Relaxed point defects in Pr2O3 (Ia-3)

Each is one defect in a periodic cell, named by the atoms that it adds and removes. Nearby atoms may have rearranged, and its site needn't be the most stable one. Unless it was free, the lattice is the bulk crystal's, which may come from another functional.

Pr in place of one O atom (O47Pr33, charge +2, atomic moments summing to 0.6 μB), loosely relaxed in r2SCAN:
80
Lattice="0 0 -11.2639 0 11.2639 0 11.2639 0 0" pbc="T T T"
Pr 8.472 0.302 -11.243
Pr 5.642 2.838 -11.247
Pr 2.784 5.318 -11.233
Pr 11.262 8.448 -10.938
O 7.187 4.233 -10.012
O 1.661 7.015 -10.012
O 9.593 9.882 -10.008
O 4.083 1.37 -9.936
O 10.127 1.653 -9.9
O 1.088 4.046 -9.945
O 6.887 7.397 -9.913
O 4.317 9.445 -9.946
O 9.877 6.839 -9.607
O 1.365 10.056 -9.589
O 7.039 1.226 -9.503
O 4.198 4.325 -9.482
Pr 2.424 2.731 -8.592
Pr 8.739 2.885 -8.54
Pr 5.946 5.878 -8.488
Pr 5.374 10.902 -8.535
Pr 0.304 5.691 -8.423
Pr 8.518 8.418 -8.421
Pr 2.734 8.456 -8.417
Pr 10.931 11.205 -8.415
Pr 5.594 2.713 -8.306
O 9.886 4.437 -7.263
O 4.235 6.907 -7.323
O 7.033 9.918 -7.302
O 1.358 1.161 -7.231
O 1.209 7.311 -6.974
O 10.036 9.571 -6.978
O 9.591 1.405 -6.897
O 6.802 3.999 -6.927
O 1.604 4.22 -6.914
O 7.292 6.976 -6.872
O 3.967 9.884 -6.874
Pr 11.256 2.801 -5.907
Pr 5.623 8.43 -5.92
Pr 2.807 5.921 -5.66
Pr 2.82 0.288 -5.588
Pr 8.437 5.307 -5.584
Pr 8.423 10.946 -5.649
Pr 11.257 8.445 -5.264
Pr 5.66 2.834 -4.992
O 9.569 7.005 -4.387
O 1.697 9.887 -4.386
O 7.363 1.345 -4.319
O 3.918 4.295 -4.327
O 4.366 7.31 -4.269
O 6.877 9.566 -4.261
O 1.225 1.658 -4.236
O 10.047 3.959 -4.238
O 1.364 6.843 -3.959
O 9.894 10.049 -3.954
O 4.261 1.249 -3.916
O 7.033 4.409 -3.865
Pr 2.744 2.842 -2.83
Pr 8.526 2.782 -2.821
Pr 5.267 5.689 -2.821
Pr 10.924 5.654 -2.803
Pr 2.792 8.421 -2.809
Pr 8.468 8.463 -2.814
Pr 0.34 11.241 -2.801
Pr 5.987 11.208 -2.826
O 1.357 4.42 -1.66
O 6.997 6.88 -1.682
O 4.26 10.018 -1.692
O 9.913 1.207 -1.648
O 6.905 1.637 -1.396
O 4.353 3.996 -1.397
O 10.016 7.312 -1.357
O 1.248 9.588 -1.351
O 1.719 1.385 -1.2
O 9.553 4.254 -1.213
O 3.933 6.985 -1.231
O 7.328 9.907 -1.233
Pr 11.258 2.821 -0.394
Pr 5.629 8.445 -0.395
Pr 8.436 5.976 -0.025
Pr 2.823 10.916 -0.011

Pr in place of one O atom (O47Pr33, charge +4, atomic moments summing to 0.3 μB), loosely relaxed in r2SCAN:
80
Lattice="0 0 -11.2639 0 11.2639 0 11.2639 0 0" pbc="T T T"
Pr 2.775 5.336 -11.258
Pr 8.486 0.296 -11.245
Pr 11.251 8.44 -10.933
O 7.086 4.182 -9.953
O 1.664 7.008 -10.004
O 4.348 9.418 -9.954
O 9.587 9.885 -10.002
O 10.165 1.645 -9.896
O 1.064 4.022 -9.93
O 6.887 7.414 -9.91
O 4.078 1.349 -9.839
O 9.868 6.83 -9.598
O 1.37 10.047 -9.593
O 7.035 1.294 -9.448
O 4.183 4.286 -9.402
Pr 2.36 2.762 -8.627
Pr 5.366 10.848 -8.594
Pr 8.812 2.885 -8.542
Pr 5.946 5.935 -8.475
Pr 5.57 2.744 -8.411
Pr 0.299 5.716 -8.408
Pr 8.536 8.425 -8.411
Pr 2.72 8.457 -8.417
Pr 10.945 11.186 -8.409
O 4.237 6.942 -7.31
O 7.044 9.96 -7.311
O 1.38 1.182 -7.241
O 9.901 4.448 -7.241
O 1.216 7.321 -6.968
O 10.049 9.568 -6.97
O 9.614 1.423 -6.899
O 6.782 3.904 -6.926
O 1.66 4.208 -6.924
O 7.28 6.973 -6.862
O 4.01 9.98 -6.911
Pr 0.008 2.816 -5.885
Pr 5.633 8.462 -5.915
Pr 2.772 0.264 -5.555
Pr 8.446 5.316 -5.571
Pr 2.802 5.954 -5.64
Pr 8.471 10.937 -5.637
Pr 11.248 8.433 -5.253
Pr 5.692 2.867 -4.997
O 7.349 1.346 -4.357
O 3.937 4.295 -4.36
O 9.562 6.996 -4.378
O 1.692 9.89 -4.388
O 4.362 7.337 -4.273
O 6.899 9.575 -4.271
O 1.214 1.643 -4.228
O 10.044 3.963 -4.233
O 4.26 1.252 -3.986
O 7.019 4.377 -3.856
O 1.361 6.847 -3.947
O 9.903 10.039 -3.944
Pr 2.736 2.845 -2.854
Pr 5.977 11.19 -2.853
Pr 8.547 2.761 -2.831
Pr 5.266 5.713 -2.835
Pr 10.92 5.658 -2.795
Pr 2.785 8.422 -2.8
Pr 8.469 8.462 -2.804
Pr 0.329 11.227 -2.784
O 1.363 4.426 -1.65
O 6.998 6.868 -1.684
O 4.254 10.024 -1.693
O 9.91 1.187 -1.631
O 6.902 1.62 -1.418
O 4.348 4.003 -1.412
O 9.994 7.29 -1.334
O 1.244 9.586 -1.34
O 1.742 1.391 -1.198
O 9.533 4.235 -1.205
O 3.924 6.974 -1.237
O 7.324 9.92 -1.229
Pr 11.256 2.814 -0.416
Pr 5.637 8.432 -0.425
Pr 5.63 2.809 -0.064
Pr 8.432 5.964 -0.025
Pr 2.799 10.904 -0.026

Pr in place of one O atom (O47Pr33, charge -2, atomic moments summing to 1.8 μB), loosely relaxed in r2SCAN:
80
Lattice="0 0 -11.2639 0 11.2639 0 11.2639 0 0" pbc="T T T"
Pr 8.396 0.29 -11.203
Pr 2.792 5.317 -11.236
Pr 2.752 10.956 -11.197
Pr 5.643 2.826 -11.122
Pr 0.011 8.429 -10.934
O 9.666 9.898 -10.063
O 4.079 1.331 -10.011
O 1.083 4.12 -9.952
O 7.214 4.26 -10.02
O 1.657 7.003 -10.005
O 4.208 9.417 -9.98
O 9.943 1.686 -9.894
O 6.871 7.279 -9.929
O 6.994 1.265 -9.598
O 4.188 4.359 -9.578
O 9.858 6.873 -9.625
O 1.34 9.952 -9.55
Pr 5.485 10.884 -8.655
Pr 2.412 2.676 -8.63
Pr 10.958 0.025 -8.501
Pr 8.431 8.512 -8.521
Pr 8.505 2.815 -8.404
Pr 0.254 5.672 -8.422
Pr 5.952 5.763 -8.441
Pr 2.752 8.431 -8.412
Pr 5.411 2.634 -8.161
O 4.24 6.873 -7.286
O 1.355 1.153 -7.196
O 9.85 4.432 -7.246
O 7.036 9.922 -7.233
O 1.209 7.287 -6.969
O 10.045 9.586 -7.025
O 9.656 1.379 -6.867
O 6.825 4.119 -6.876
O 1.523 4.268 -6.895
O 7.319 7.029 -6.874
O 3.977 9.857 -6.879
Pr 11.256 2.808 -5.917
Pr 5.63 8.435 -5.936
Pr 2.815 5.88 -5.664
Pr 8.422 10.974 -5.681
Pr 2.868 0.317 -5.644
Pr 8.439 5.339 -5.6
Pr 0.002 8.466 -5.305
Pr 5.728 2.851 -5.017
O 9.62 7.014 -4.394
O 1.714 9.892 -4.406
O 7.425 1.341 -4.269
O 1.246 1.674 -4.255
O 3.947 4.329 -4.292
O 6.876 9.561 -4.263
O 10.056 3.96 -4.222
O 4.383 7.324 -4.248
O 9.907 10.039 -3.975
O 4.296 1.249 -3.946
O 1.384 6.846 -3.944
O 7.07 4.459 -3.828
Pr 2.79 2.829 -2.832
Pr 8.535 2.789 -2.763
Pr 10.948 5.628 -2.789
Pr 5.276 5.694 -2.784
Pr 2.821 8.452 -2.797
Pr 8.481 8.458 -2.833
Pr 6.004 11.227 -2.821
Pr 0.354 11.255 -2.83
O 9.928 1.19 -1.661
O 1.368 4.378 -1.673
O 7.018 6.892 -1.67
O 4.269 10.05 -1.695
O 6.902 1.646 -1.397
O 4.36 3.998 -1.392
O 10.031 7.293 -1.375
O 1.226 9.582 -1.368
O 1.718 1.356 -1.316
O 7.359 9.896 -1.326
O 9.595 4.245 -1.19
O 3.937 7.015 -1.22
Pr 0.034 2.728 -0.305
Pr 5.678 8.508 -0.332
Pr 8.437 5.943 0
